Relaxed structures: Fe8Ag

In Fe8Ag, every Fe atom was replaced by Ir, Pt or Au. Each began in the structure of Fe8Ag, and the atoms and the lattice relaxed within its symmetry.

Pt8Ag (I4/mmm), relaxed in PBEsol (VASP):
{"group": "I4/mmm", "cell": {"a": 8.32, "c": 3.937}, "sites": [["Ag", "2a", 0, 0, 0], ["Pt", "8h", 0.1671, 0.1671, 0.5], ["Pt", "8i", 0, 0.3331, 0]]}

Au8Ag (I4/mmm), relaxed in PBEsol (VASP):
{"group": "I4/mmm", "cell": {"a": 8.642, "c": 4.082}, "sites": [["Ag", "2a", 0, 0, 0], ["Au", "8h", 0.166, 0.166, 0.5], ["Au", "8i", 0, 0.3327, 0]]}

Pt8Ag (I4/mmm), held on the lattice of Fe8Ag, relaxed in PBEsol (VASP):
{"group": "I4/mmm", "cell": {"a": 8.57, "c": 2.888}, "sites": [["Ag", "2a", 0, 0, 0], ["Pt", "8h", 0.1658, 0.1658, 0.5], ["Pt", "8i", 0, 0.3333, 0]]}
